Relaxed crystal structures

CsInF3 (Fm-3m), relaxed in r2SCAN:
{"group": "Fm-3m", "cell": {"a": 9.392}, "sites": [["Cs", "8c", 0.25, 0.25, 0.25], ["In", "4a", 0, 0, 0], ["In", "4b", 0.5, 0.5, 0.5], ["F", "24e", 0.2221, 0, 0]]}

CsSbF6 (R-3), relaxed in r2SCAN:
{"group": "R-3", "cell": {"a": 7.869, "c": 8.098}, "sites": [["Cs", "3b", 0, 0, 0.5], ["Sb", "3a", 0, 0, 0], ["F", "18f", 0.1643, 0.2156, 0.1375]]}

CsSbF6 (Fm-3m), relaxed in r2SCAN:
{"group": "Fm-3m", "cell": {"a": 9.792}, "sites": [["Cs", "4b", 0.5, 0.5, 0.5], ["Sb", "4a", 0, 0, 0], ["F", "24e", 0.1935, 0, 0]]}

CsBrF6 (R-3), relaxed in r2SCAN:
{"group": "R-3", "cell": {"a": 7.884, "c": 8.006}, "sites": [["Cs", "3b", 0, 0, 0.5], ["Br", "3a", 0, 0, 0], ["F", "18f", 0.162, 0.214, 0.1377]]}

CsIF6 (Fm-3m), relaxed in r2SCAN:
{"group": "Fm-3m", "cell": {"a": 10.009}, "sites": [["Cs", "4b", 0.5, 0.5, 0.5], ["I", "4a", 0, 0, 0], ["F", "24e", 0.1994, 0, 0]]}

CsNbF6 (Fm-3m), relaxed in r2SCAN:
{"group": "Fm-3m", "cell": {"a": 9.849}, "sites": [["Cs", "4b", 0.5, 0.5, 0.5], ["Nb", "4a", 0, 0, 0], ["F", "24e", 0.1935, 0, 0]]}

CsTaF6 (P42/mcm), relaxed in r2SCAN:
{"group": "P4_2/mcm", "cell": {"a": 5.709, "c": 10.232}, "sites": [["Cs", "2d", 0.5, 0.5, 0.25], ["Ta", "2a", 0, 0, 0], ["F", "4i", 0.2372, 0.2372, 0], ["F", "8o", 0.1673, 0.1673, 0.3689]]}

CsBaF3 (R-3), relaxed in r2SCAN:
{"group": "R-3", "cell": {"a": 7.04, "c": 18.34}, "sites": [["Cs", "6c", 0, 0, 0.3669], ["Ba", "6c", 0, 0, 0.1475], ["F", "18f", 0.2985, 0.0409, 0.2403]]}

Cs3AcF6 (R3), relaxed in r2SCAN:
{"group": "R3", "cell": {"a": 7.254, "c": 17.743}, "sites": [["Cs", "3a", 0, 0, 0.283], ["Cs", "3a", 0, 0, 0.7785], ["Cs", "3a", 0, 0, 0.5135], ["Ac", "3a", 0, 0, 0.0068], ["F", "9b", 0.4273, 0.0676, 0.252], ["F", "9b", 0.0129, 0.6059, 0.7372]]}

CsBaF3 (Pnma), relaxed in r2SCAN:
{"group": "Pnma", "cell": {"a": 7.109, "b": 9.891, "c": 7.008}, "sites": [["Cs", "4c", 0.0399, 0.25, 0.986], ["Ba", "4b", 0, 0, 0.5], ["F", "4c", 0.4612, 0.25, 0.097], ["F", "8d", 0.2857, 0.0538, 0.7133]]}

CsBaF3 (Cmcm), relaxed in r2SCAN:
{"group": "Cmcm", "cell": {"a": 3.989, "b": 12.917, "c": 9.387}, "sites": [["Cs", "4c", 0, 0.2538, 0.25], ["Ba", "4a", 0, 0, 0], ["F", "4c", 0, 0.9224, 0.25], ["F", "8f", 0, 0.6248, 0.4489]]}
